Relaxed structures from a DFT study of Ta on Al's site in Al2O3 (R-3c)

They can include metastable forms and reference structures, such as a clean host or a free molecule. Learned potentials proposed many of the starting structures, and made any amorphous part.

A periodic cell (Al75O114Ta, charge +1, net moment 1 μB), relaxed in DD-r2SCAN (32.2% exact exchange):
190
Lattice="4.7188 10.8976 -4.2966 7.0782 -9.5354 -4.2966 -11.797 -1.3622 -4.2966" pbc="T T T"
O -0.726 -1.476 -11.812
O 1.635 0.112 -11.819
O -0.912 1.361 -11.819
Al -0.003 -0.003 -10.981
Al 0.005 -2.724 -10.499
Al -2.361 1.362 -10.502
Al 2.359 1.362 -10.507
O -1.629 -5.328 -9.664
O -3.802 -4.088 -9.67
O 0.917 -4.086 -9.663
O -1.634 -2.833 -9.669
O 3.085 -2.835 -9.666
O -3.994 -1.253 -9.673
O 0.723 -1.25 -9.669
O 5.441 -1.253 -9.668
O -1.446 0 -9.671
O 3.273 0.001 -9.67
O -3.995 1.251 -9.666
O 0.723 1.252 -9.671
O 5.439 1.252 -9.671
O -1.638 2.835 -9.671
O 3.081 2.834 -9.672
O -3.802 4.082 -9.664
O 0.914 4.087 -9.674
O -1.637 5.337 -9.664
Al -4.724 -5.441 -8.824
Al 0.007 -5.443 -8.823
Al -2.359 -1.363 -8.836
Al 2.361 -1.364 -8.844
Al 7.078 -1.362 -8.836
Al -4.711 2.723 -8.828
Al -0.004 2.726 -8.849
Al 4.72 2.729 -8.846
Al -2.358 6.805 -8.823
Al -2.358 -4.086 -8.354
Al 2.358 -4.085 -8.354
Al -4.706 0.004 -8.354
Al -0.009 -0.001 -8.363
Al 4.725 -0.004 -8.364
Al 9.437 0 -8.354
Al -2.359 4.089 -8.355
Al 2.363 4.097 -8.367
Al -4.72 -8.168 -8.333
Al -4.726 8.168 -8.338
O -0.917 -9.536 -7.524
O -3.081 -8.284 -7.525
O -5.445 -6.7 -7.514
O -0.724 -6.703 -7.525
O -3.274 -5.448 -7.522
O 1.446 -5.448 -7.518
O -5.445 -4.2 -7.519
O -0.722 -4.199 -7.519
O 3.991 -4.192 -7.515
O -3.078 -2.618 -7.521
O 1.633 -2.613 -7.52
O 6.355 -2.613 -7.521
O -5.599 -1.382 -7.524
O -0.914 -1.361 -7.521
O 3.804 -1.361 -7.52
O 8.523 -1.359 -7.522
O -3.08 -0.113 -7.523
O 1.638 -0.112 -7.528
O 6.355 -0.111 -7.521
O -5.423 1.48 -7.514
O -0.732 1.477 -7.532
O 4.001 1.475 -7.53
O 8.716 1.472 -7.519
O -3.266 2.728 -7.516
O 1.437 2.731 -7.536
O 6.168 2.721 -7.521
O -5.436 3.976 -7.513
O -0.722 3.981 -7.52
O 4.004 3.984 -7.533
O 8.714 3.975 -7.517
O -7.797 5.554 -7.517
O -3.081 5.559 -7.515
O 1.637 5.558 -7.52
O -5.632 6.807 -7.508
O -0.916 6.812 -7.517
O -3.085 8.064 -7.521
Al 2.358 1.375 -6.779
Al -7.079 -6.813 -6.68
Al -2.36 -6.808 -6.688
Al 2.356 -6.81 -6.68
Al -4.707 -2.738 -6.682
Al -0.008 -2.728 -6.685
Al 4.721 -2.722 -6.685
Al 9.443 -2.705 -6.683
Al -7.032 1.397 -6.652
Al -2.365 1.358 -6.688
Al 7.085 1.357 -6.685
Al -4.715 5.45 -6.678
Al 0.001 5.457 -6.686
Al 4.721 5.456 -6.691
Al -2.358 9.534 -6.686
Al 2.355 -9.531 -6.204
Al -4.722 -5.452 -6.205
Al 0 -5.448 -6.206
Al 4.696 -5.433 -6.203
Al -7.05 -1.369 -6.181
Al -2.372 -1.372 -6.217
Al 2.353 -1.384 -6.229
Al 7.088 -1.366 -6.216
Al -4.701 2.734 -6.203
Al -0.028 2.737 -6.236
Al 4.749 2.74 -6.23
Al -9.442 2.767 -6.175
Al -2.359 6.81 -6.205
Al 2.356 6.83 -6.222
Al 7.078 6.791 -6.203
O 3.08 -8.061 -5.367
O 0.914 -6.81 -5.374
O 5.617 -6.806 -5.362
O -1.638 -5.558 -5.376
O 3.075 -5.556 -5.367
O 7.791 -5.555 -5.357
O -8.713 -3.988 -5.365
O -3.997 -3.98 -5.373
O 0.721 -3.978 -5.37
O 5.436 -3.976 -5.367
O -6.162 -2.733 -5.366
O -1.448 -2.726 -5.377
O 3.271 -2.72 -5.367
O -8.717 -1.472 -5.385
O -3.999 -1.477 -5.369
O 0.721 -1.478 -5.373
O 5.454 -1.486 -5.377
O -1.667 0.103 -5.377
O 3.116 0.111 -5.395
O 0.845 1.31 -5.43
O -8.533 1.361 -5.394
O -3.806 1.367 -5.367
O 5.633 1.363 -5.372
O -6.351 2.621 -5.37
O -1.638 2.614 -5.368
O 3.088 2.689 -5.43
O -3.993 4.201 -5.366
O 0.726 4.19 -5.369
O 5.446 4.201 -5.368
O -1.443 5.447 -5.368
O 3.288 5.485 -5.385
O 0.724 6.698 -5.373
O 5.447 6.699 -5.366
O 3.078 8.287 -5.369
O 0.909 9.536 -5.372
O -6.344 0.117 -5.35
Al 2.369 4.195 -4.569
Al 4.709 -8.175 -4.525
Al -2.362 -4.086 -4.542
Al 2.355 -4.088 -4.53
Al -0.078 -0.057 -4.543
Al -9.439 -0.003 -4.53
Al -4.711 0 -4.527
Al 4.796 -0.033 -4.532
Al -2.362 4.09 -4.531
Al 4.712 8.163 -4.525
Al 2.36 -6.812 -4.059
Al -4.723 -2.724 -4.059
Al -0.002 -2.74 -4.057
Al 4.715 -2.736 -4.056
Al -2.371 1.37 -4.06
Al -0.012 5.455 -4.056
Al 4.739 5.454 -4.059
Al -7.072 1.359 -4.045
Ta 2.321 1.389 -4.003
O 1.638 -5.346 -3.22
O -0.918 -4.087 -3.229
O 3.803 -4.09 -3.219
O 1.633 -2.856 -3.215
O -3.091 -2.838 -3.224
O -5.441 -1.252 -3.221
O -0.764 -1.274 -3.227
O 3.998 -1.246 -3.228
O 1.375 -0.15 -3.19
O -3.277 0.006 -3.22
O -0.714 1.244 -3.228
O 4.135 1.245 -3.18
O -5.441 1.255 -3.215
O -3.083 2.838 -3.217
O 1.562 2.927 -3.185
O -0.925 4.093 -3.215
O 3.791 4.079 -3.235
O 1.641 5.362 -3.229
Al -2.384 -1.366 -2.384
Al 2.375 -1.422 -2.347
Al -0.08 2.736 -2.333
Al -0.025 -0.038 -1.886
O -1.648 -0.11 -1.07
O 0.722 1.465 -1.096
O 0.909 -1.38 -1.048

A periodic cell (Al75O114Ta, net moment 2 μB), relaxed in DD-r2SCAN (32.2% exact exchange):
190
Lattice="4.7188 10.8976 -4.2966 7.0782 -9.5354 -4.2966 -11.797 -1.3622 -4.2966" pbc="T T T"
O -0.728 -1.474 -11.81
O 1.636 0.112 -11.821
O -0.911 1.364 -11.822
Al -0.002 -0.001 -10.984
Al 0.006 -2.724 -10.501
Al -2.359 1.363 -10.504
Al 2.359 1.362 -10.51
O -1.634 -5.33 -9.662
O -3.803 -4.078 -9.661
O 0.914 -4.088 -9.664
O -1.632 -2.832 -9.668
O 3.081 -2.836 -9.672
O -3.989 -1.251 -9.675
O 0.723 -1.252 -9.674
O 5.441 -1.251 -9.673
O -1.445 -0.001 -9.673
O 3.273 0 -9.677
O -3.991 1.253 -9.666
O 0.722 1.252 -9.677
O 5.441 1.252 -9.674
O -1.637 2.836 -9.672
O 3.082 2.835 -9.677
O -3.804 4.083 -9.665
O 0.913 4.086 -9.674
O -1.639 5.338 -9.664
Al -4.725 -5.436 -8.82
Al 0.002 -5.448 -8.827
Al -2.357 -1.362 -8.833
Al 2.36 -1.363 -8.844
Al 7.077 -1.36 -8.833
Al -4.714 2.722 -8.827
Al -0.002 2.724 -8.844
Al 4.719 2.726 -8.844
Al -2.36 6.808 -8.827
Al -2.357 -4.088 -8.355
Al 2.356 -4.086 -8.356
Al -4.71 -0.001 -8.351
Al -0.005 0 -8.363
Al 4.721 -0.005 -8.363
Al 9.437 0.003 -8.355
Al -2.358 4.089 -8.356
Al 2.362 4.091 -8.363
Al -4.718 -8.162 -8.348
Al -4.73 8.168 -8.348
O -0.916 -9.537 -7.524
O -3.08 -8.284 -7.524
O -5.447 -6.7 -7.508
O -0.723 -6.705 -7.525
O -3.272 -5.444 -7.514
O 1.445 -5.449 -7.519
O -5.444 -4.204 -7.515
O -0.721 -4.2 -7.52
O 3.985 -4.192 -7.517
O -3.069 -2.619 -7.518
O 1.631 -2.617 -7.523
O 6.354 -2.609 -7.522
O -5.575 -1.399 -7.529
O -0.911 -1.361 -7.522
O 3.807 -1.377 -7.542
O 8.521 -1.348 -7.518
O -3.077 -0.112 -7.522
O 1.638 -0.117 -7.543
O 6.353 -0.108 -7.522
O -5.413 1.484 -7.512
O -0.737 1.478 -7.542
O 4 1.477 -7.543
O 8.716 1.476 -7.52
O -3.264 2.731 -7.517
O 1.439 2.726 -7.543
O 6.169 2.721 -7.523
O -5.438 3.977 -7.517
O -0.723 3.982 -7.523
O 4.007 3.985 -7.542
O 8.715 3.976 -7.519
O -7.795 5.56 -7.515
O -3.083 5.559 -7.519
O 1.636 5.556 -7.522
O -5.631 6.806 -7.508
O -0.918 6.81 -7.52
O -3.086 8.064 -7.525
Al -7.08 -6.813 -6.68
Al -2.36 -6.809 -6.687
Al 2.359 -6.809 -6.68
Al -4.699 -2.742 -6.682
Al -0.005 -2.728 -6.682
Al 4.72 -2.723 -6.686
Al 9.442 -2.698 -6.682
Al -7.039 1.396 -6.66
Al -2.359 1.36 -6.686
Al 2.359 1.362 -6.749
Al 7.083 1.36 -6.682
Al -4.717 5.448 -6.68
Al 4.716 5.449 -6.686
Al -0.001 5.454 -6.682
Al -2.358 9.534 -6.687
Al 2.356 -9.53 -6.204
Al -4.722 -5.454 -6.204
Al 0 -5.45 -6.207
Al 4.704 -5.437 -6.205
Al -7.037 -1.362 -6.19
Al -2.363 -1.368 -6.211
Al 2.358 -1.383 -6.229
Al 7.084 -1.362 -6.211
Al -4.701 2.73 -6.205
Al -0.018 2.736 -6.229
Al 4.737 2.733 -6.228
Al -9.459 2.76 -6.19
Al -2.361 6.811 -6.207
Al 2.356 6.816 -6.211
Al 7.074 6.792 -6.205
O 3.144 0.069 -5.452
O 0.846 1.329 -5.452
O 3.087 2.688 -5.452
O 3.083 -8.062 -5.367
O 0.915 -6.812 -5.376
O 5.623 -6.806 -5.369
O -1.638 -5.56 -5.376
O 3.078 -5.559 -5.368
O -8.715 -3.987 -5.369
O -3.996 -3.982 -5.371
O 0.721 -3.982 -5.37
O 5.436 -3.975 -5.367
O -6.159 -2.732 -5.366
O -1.448 -2.732 -5.378
O 3.27 -2.73 -5.372
O -8.715 -1.469 -5.391
O -3.99 -1.479 -5.364
O 0.719 -1.482 -5.376
O 5.454 -1.486 -5.376
O -1.655 0.106 -5.376
O -8.527 1.36 -5.391
O -3.801 1.366 -5.367
O 5.642 1.364 -5.376
O -6.347 2.62 -5.369
O -1.64 2.619 -5.372
O -3.994 4.2 -5.368
O 0.716 4.204 -5.376
O 5.447 4.197 -5.372
O -1.449 5.453 -5.37
O 3.278 5.466 -5.376
O 0.717 6.706 -5.378
O 5.442 6.695 -5.367
O 3.074 8.281 -5.364
O 0.908 9.538 -5.371
O 7.785 -5.54 -5.332
O -6.33 0.114 -5.332
Al 4.716 -8.172 -4.53
Al -2.361 -4.089 -4.537
Al 2.354 -4.09 -4.531
Al -9.438 0 -4.535
Al -4.704 -0.001 -4.523
Al -0.044 -0.034 -4.538
Al 4.769 -0.021 -4.537
Al -2.36 4.092 -4.531
Al 2.352 4.141 -4.538
Al 4.71 8.161 -4.523
Al 2.36 -6.814 -4.059
Al -4.722 -2.726 -4.058
Al -0.006 -2.732 -4.055
Al 4.715 -2.731 -4.06
Al -7.069 1.355 -4.052
Al -2.364 1.368 -4.06
Al 4.726 5.449 -4.06
Al -0.004 5.457 -4.055
Ta 2.359 1.362 -3.982
O 1.637 -5.35 -3.22
O -0.918 -4.091 -3.225
O 3.804 -4.091 -3.22
O 1.632 -2.866 -3.215
O -3.094 -2.844 -3.221
O -5.438 -1.255 -3.217
O -0.784 -1.284 -3.232
O 4.001 -1.253 -3.227
O 1.329 -0.183 -3.164
O -3.278 0.005 -3.219
O -0.726 1.248 -3.227
O 4.212 1.242 -3.164
O -5.439 1.256 -3.211
O -3.086 2.838 -3.22
O 1.536 3.026 -3.164
O -0.939 4.106 -3.215
O 3.803 4.091 -3.227
O 1.639 5.407 -3.232
Al -2.385 -1.371 -2.385
Al 2.369 -1.413 -2.363
Al -0.049 2.741 -2.364
Al -0.021 -0.037 -1.894
O -1.646 -0.112 -1.069
O 0.726 1.47 -1.094
O 0.905 -1.386 -1.036

A periodic cell (Al75O114Ta, charge +2), relaxed in r2SCAN:
190
Lattice="4.7594 10.9914 -4.332 7.1392 -9.6175 -4.332 -11.8986 -1.3739 -4.332" pbc="T T T"
O -0.728 -1.486 -11.918
O 1.651 0.113 -11.918
O -0.921 1.372 -11.914
Al -0.004 -0.003 -11.075
Al 0.003 -2.748 -10.585
Al -2.384 1.373 -10.583
Al 2.379 1.374 -10.587
O -3.831 -4.129 -9.753
O -1.651 -2.856 -9.75
O 0.728 -1.26 -9.75
O 5.486 1.261 -9.75
O 0.924 4.121 -9.75
O -1.639 -5.371 -9.741
O 0.925 -4.118 -9.743
O 3.112 -2.86 -9.746
O -4.04 -1.266 -9.749
O 5.489 -1.264 -9.748
O -1.461 0 -9.748
O 3.301 0.001 -9.746
O -4.038 1.259 -9.744
O 0.73 1.262 -9.746
O -1.653 2.856 -9.746
O 3.107 2.858 -9.746
O -3.836 4.114 -9.742
O -1.65 5.379 -9.743
Al -4.762 -5.492 -8.901
Al 0.008 -5.482 -8.891
Al -2.384 -1.376 -8.915
Al 2.38 -1.379 -8.927
Al 7.142 -1.377 -8.915
Al -4.757 2.747 -8.902
Al -0.006 2.749 -8.927
Al 4.763 2.751 -8.927
Al -2.373 6.855 -8.891
Al -4.763 -8.241 -8.394
Al -2.381 -4.121 -8.42
Al 2.379 -4.122 -8.42
Al -4.749 0.012 -8.421
Al -0.016 -0.005 -8.434
Al 4.771 -0.011 -8.434
Al 9.517 -0.001 -8.42
Al -2.38 4.122 -8.42
Al 2.383 4.137 -8.434
Al -4.761 8.239 -8.394
O -0.925 -9.619 -7.585
O -3.107 -8.357 -7.586
O -5.491 -6.759 -7.577
O -0.731 -6.759 -7.582
O -3.304 -5.497 -7.586
O 1.457 -5.492 -7.576
O -5.493 -4.235 -7.582
O -0.732 -4.233 -7.578
O 4.028 -4.231 -7.578
O -3.111 -2.638 -7.586
O 1.645 -2.635 -7.58
O 6.412 -2.639 -7.587
O -5.679 -1.378 -7.581
O -0.925 -1.373 -7.581
O 3.836 -1.375 -7.58
O 8.599 -1.375 -7.586
O -3.112 -0.113 -7.587
O 1.646 -0.118 -7.587
O 6.41 -0.115 -7.581
O -5.486 1.491 -7.574
O -0.729 1.487 -7.58
O 4.038 1.485 -7.587
O 8.791 1.483 -7.578
O -3.299 2.748 -7.578
O 6.218 2.742 -7.58
O 1.454 2.755 -7.587
O -5.485 4.009 -7.574
O -0.726 4.014 -7.58
O 4.031 4.009 -7.58
O 8.787 4.008 -7.576
O -7.865 5.604 -7.582
O -3.106 5.606 -7.576
O 1.653 5.609 -7.581
O -5.681 6.868 -7.577
O -0.921 6.871 -7.578
O -3.108 8.134 -7.582
Al 2.379 1.374 -6.881
Al -7.139 -6.874 -6.735
Al -2.381 -6.866 -6.743
Al 2.375 -6.868 -6.735
Al -4.749 -2.765 -6.739
Al -0.013 -2.751 -6.745
Al 4.766 -2.754 -6.748
Al 9.527 -2.73 -6.739
Al -7.091 1.443 -6.682
Al -2.389 1.37 -6.748
Al 7.148 1.364 -6.745
Al -4.756 5.499 -6.735
Al 0.003 5.508 -6.745
Al 4.76 5.504 -6.748
Al -2.376 9.616 -6.743
Al 2.377 -9.615 -6.253
Al -4.761 -5.499 -6.253
Al 0.001 -5.492 -6.251
Al -2.4 -1.386 -6.273
Al 2.373 -1.414 -6.289
Al 7.158 -1.385 -6.273
Al -0.032 2.773 -6.289
Al 4.796 2.762 -6.289
Al -2.377 6.866 -6.251
Al 2.379 6.892 -6.273
Al 4.735 -5.485 -6.25
Al -7.097 -1.399 -6.211
Al -9.519 2.797 -6.211
Al -4.738 2.763 -6.25
Al 7.141 6.843 -6.25
O 3.103 -8.131 -5.411
O 0.92 -6.867 -5.414
O 5.666 -6.87 -5.407
O -1.65 -5.605 -5.416
O 3.101 -5.605 -5.409
O 7.862 -5.613 -5.411
O -8.784 -4.023 -5.407
O -4.029 -4.013 -5.418
O 0.729 -4.002 -5.412
O 5.484 -4.017 -5.412
O -6.212 -2.765 -5.409
O -1.457 -2.739 -5.417
O 3.303 -2.744 -5.409
O -8.782 -1.479 -5.436
O -4.041 -1.488 -5.421
O 0.735 -1.472 -5.407
O 5.511 -1.516 -5.429
O -6.412 0.119 -5.411
O -1.689 0.106 -5.429
O 3.155 0.103 -5.441
O 0.891 1.338 -5.441
O -8.607 1.378 -5.436
O -3.842 1.38 -5.412
O 5.666 1.372 -5.407
O -6.403 2.649 -5.407
O -1.648 2.633 -5.409
O 3.092 2.681 -5.441
O -4.026 4.238 -5.409
O 0.737 4.221 -5.407
O 5.483 4.232 -5.409
O -1.451 5.491 -5.412
O 3.316 5.531 -5.429
O 0.736 6.752 -5.417
O 5.495 6.758 -5.412
O 3.111 8.364 -5.421
O 0.918 9.616 -5.418
Al 4.743 -8.243 -4.559
Al -2.38 -4.118 -4.583
Al 2.377 -4.125 -4.57
Al -0.112 -0.058 -4.599
Al 4.864 -0.068 -4.599
Al -9.519 0 -4.56
Al -4.756 0 -4.569
Al -2.382 4.125 -4.57
Al 2.385 4.247 -4.599
Al 4.757 8.239 -4.569
Al 2.379 -6.87 -4.088
Al 0.004 -2.764 -4.089
Al 4.758 -2.773 -4.089
Al -4.759 -2.748 -4.088
Al -7.136 1.375 -4.062
Al -2.401 1.387 -4.089
Ta 2.379 1.374 -4.053
Al -0.017 5.499 -4.089
Al 4.781 5.507 -4.089
O -0.922 -4.119 -3.255
O -3.109 -2.857 -3.254
O -5.489 -1.261 -3.254
O 4.035 -1.242 -3.259
O -0.714 1.247 -3.259
O 3.816 4.116 -3.259
O 1.649 -5.388 -3.246
O 3.834 -4.125 -3.242
O 1.654 -2.865 -3.242
O -0.734 -1.263 -3.249
O 1.458 -0.07 -3.229
O -3.301 0.004 -3.25
O -5.488 1.264 -3.245
O 4.09 1.298 -3.228
O -3.11 2.863 -3.242
O 1.589 2.894 -3.228
O -0.929 4.121 -3.243
O 1.652 5.389 -3.249
Al 2.415 -1.451 -2.35
Al -2.4 -1.375 -2.407
Al -0.085 2.755 -2.35
Al -0.043 -0.024 -1.879
O 0.929 -1.376 -1.079
O -1.669 -0.108 -1.077
O 0.729 1.474 -1.104

A periodic cell (Al75O114Ta, charge +1, net moment 1 μB), relaxed in r2SCAN:
190
Lattice="4.7594 10.9914 -4.332 7.1392 -9.6175 -4.332 -11.8986 -1.3739 -4.332" pbc="T T T"
O -0.732 -1.489 -11.91
O 1.649 0.113 -11.916
O -0.92 1.373 -11.916
Al -0.003 -0.003 -11.074
Al 0.005 -2.748 -10.583
Al -2.381 1.374 -10.586
Al 2.379 1.373 -10.591
O -4.029 -1.264 -9.753
O 0.73 1.263 -9.751
O -1.652 2.86 -9.751
O 3.107 2.859 -9.752
O 0.922 4.122 -9.753
O -1.643 -5.374 -9.743
O -3.834 -4.124 -9.75
O 0.925 -4.121 -9.742
O -1.649 -2.858 -9.749
O 3.111 -2.859 -9.745
O 0.73 -1.261 -9.748
O 5.488 -1.263 -9.748
O -1.458 0 -9.75
O 3.301 0.001 -9.75
O -4.03 1.261 -9.746
O 5.486 1.263 -9.75
O -3.835 4.117 -9.743
O -1.651 5.383 -9.744
Al -4.764 -5.488 -8.899
Al 0.007 -5.49 -8.897
Al -2.379 -1.375 -8.911
Al 2.381 -1.375 -8.919
Al 7.139 -1.374 -8.91
Al -4.752 2.746 -8.903
Al -0.004 2.749 -8.924
Al 4.761 2.752 -8.921
Al -2.378 6.864 -8.898
Al -4.761 -8.239 -8.399
Al -2.378 -4.121 -8.421
Al 2.378 -4.12 -8.42
Al -4.747 0.004 -8.421
Al -0.009 -0.001 -8.429
Al 4.766 -0.004 -8.43
Al 9.518 0 -8.421
Al -2.379 4.124 -8.422
Al 2.383 4.133 -8.434
Al -4.767 8.239 -8.405
O -0.925 -9.619 -7.586
O -3.107 -8.356 -7.587
O -5.492 -6.758 -7.576
O -0.73 -6.761 -7.587
O -3.302 -5.495 -7.584
O 1.458 -5.495 -7.58
O -5.491 -4.237 -7.581
O -0.729 -4.235 -7.581
O 4.026 -4.228 -7.577
O -3.104 -2.64 -7.583
O 1.647 -2.635 -7.582
O 6.41 -2.636 -7.583
O -5.649 -1.393 -7.586
O -0.922 -1.373 -7.582
O 3.836 -1.373 -7.582
O 8.596 -1.371 -7.584
O -3.107 -0.114 -7.585
O 1.652 -0.112 -7.589
O 6.41 -0.112 -7.583
O -5.47 1.493 -7.576
O -0.739 1.49 -7.594
O 4.035 1.488 -7.591
O 8.791 1.485 -7.58
O 6.221 2.745 -7.582
O -3.295 2.752 -7.578
O 1.45 2.755 -7.597
O -5.483 4.011 -7.575
O -0.728 4.016 -7.582
O 4.038 4.018 -7.595
O 8.789 4.009 -7.579
O -7.864 5.603 -7.58
O -3.107 5.607 -7.577
O 1.651 5.606 -7.582
O -5.68 6.866 -7.57
O -0.924 6.871 -7.579
O -3.111 8.133 -7.582
Al 2.379 1.388 -6.833
Al -7.14 -6.872 -6.737
Al -2.38 -6.867 -6.745
Al 2.376 -6.869 -6.737
Al -4.748 -2.761 -6.739
Al -0.008 -2.751 -6.742
Al 4.761 -2.746 -6.742
Al 9.525 -2.729 -6.74
Al -7.094 1.409 -6.71
Al -2.385 1.37 -6.745
Al 7.146 1.368 -6.742
Al -4.756 5.497 -6.735
Al 0.001 5.504 -6.743
Al 4.762 5.503 -6.749
Al -2.379 9.616 -6.743
Al 2.375 -9.613 -6.253
Al -4.763 -5.498 -6.254
Al 0 -5.495 -6.255
Al 4.736 -5.48 -6.252
Al -2.392 -1.383 -6.266
Al 2.373 -1.396 -6.279
Al 7.149 -1.378 -6.264
Al -4.742 2.757 -6.253
Al -0.028 2.762 -6.286
Al 4.792 2.763 -6.28
Al 7.139 6.85 -6.252
Al -2.379 6.869 -6.254
Al 2.377 6.889 -6.271
Al -7.112 -1.381 -6.229
Al -9.522 2.791 -6.224
O 0.851 1.322 -5.475
O 3.117 2.711 -5.476
O 3.106 -8.13 -5.411
O 0.922 -6.868 -5.418
O 5.665 -6.865 -5.406
O -1.652 -5.606 -5.421
O 3.102 -5.604 -5.411
O 7.859 -5.604 -5.403
O -8.788 -4.022 -5.41
O -4.031 -4.014 -5.417
O 0.728 -4.011 -5.414
O 5.483 -4.01 -5.412
O -6.215 -2.756 -5.411
O -1.46 -2.749 -5.421
O 3.299 -2.743 -5.412
O -8.792 -1.486 -5.428
O -4.033 -1.489 -5.414
O 0.727 -1.49 -5.417
O 5.5 -1.498 -5.422
O -6.399 0.118 -5.395
O -1.681 0.104 -5.421
O 3.141 0.112 -5.439
O -8.606 1.374 -5.438
O -3.838 1.379 -5.411
O 5.682 1.374 -5.416
O -6.406 2.643 -5.415
O -1.652 2.636 -5.412
O -4.027 4.237 -5.41
O 0.733 4.225 -5.412
O 5.494 4.238 -5.413
O -1.455 5.494 -5.412
O 3.316 5.531 -5.43
O 0.731 6.755 -5.417
O 5.494 6.757 -5.41
O 3.104 8.358 -5.413
O 0.917 9.618 -5.417
Al 4.749 -8.245 -4.564
Al -2.382 -4.121 -4.582
Al 2.375 -4.123 -4.569
Al -0.076 -0.055 -4.582
Al -9.521 -0.003 -4.571
Al -4.752 0 -4.566
Al 4.835 -0.032 -4.571
Al -2.382 4.124 -4.571
Al 2.392 4.228 -4.61
Al 4.753 8.234 -4.564
Al 2.38 -6.87 -4.09
Al -0.002 -2.763 -4.088
Al 4.756 -2.759 -4.088
Al -4.763 -2.748 -4.09
Al -7.134 1.371 -4.077
Al -2.392 1.381 -4.091
Al -0.012 5.501 -4.088
Al 4.781 5.501 -4.09
Ta 2.34 1.401 -4.037
O -0.925 -4.122 -3.255
O -3.117 -2.863 -3.25
O -0.77 -1.284 -3.253
O 4.033 -1.257 -3.254
O -0.722 1.254 -3.254
O 3.823 4.115 -3.262
O 1.656 5.405 -3.256
O 1.652 -5.392 -3.247
O 3.836 -4.125 -3.246
O 1.648 -2.88 -3.242
O -5.489 -1.263 -3.248
O 1.388 -0.149 -3.218
O -3.306 0.005 -3.247
O -5.488 1.266 -3.242
O 4.166 1.256 -3.206
O -3.11 2.863 -3.244
O 1.578 2.945 -3.21
O -0.932 4.127 -3.241
Al -2.405 -1.378 -2.406
Al 2.397 -1.433 -2.369
Al -0.082 2.757 -2.353
Al -0.026 -0.038 -1.899
O 0.917 -1.391 -1.058
O -1.662 -0.111 -1.079
O 0.727 1.477 -1.104
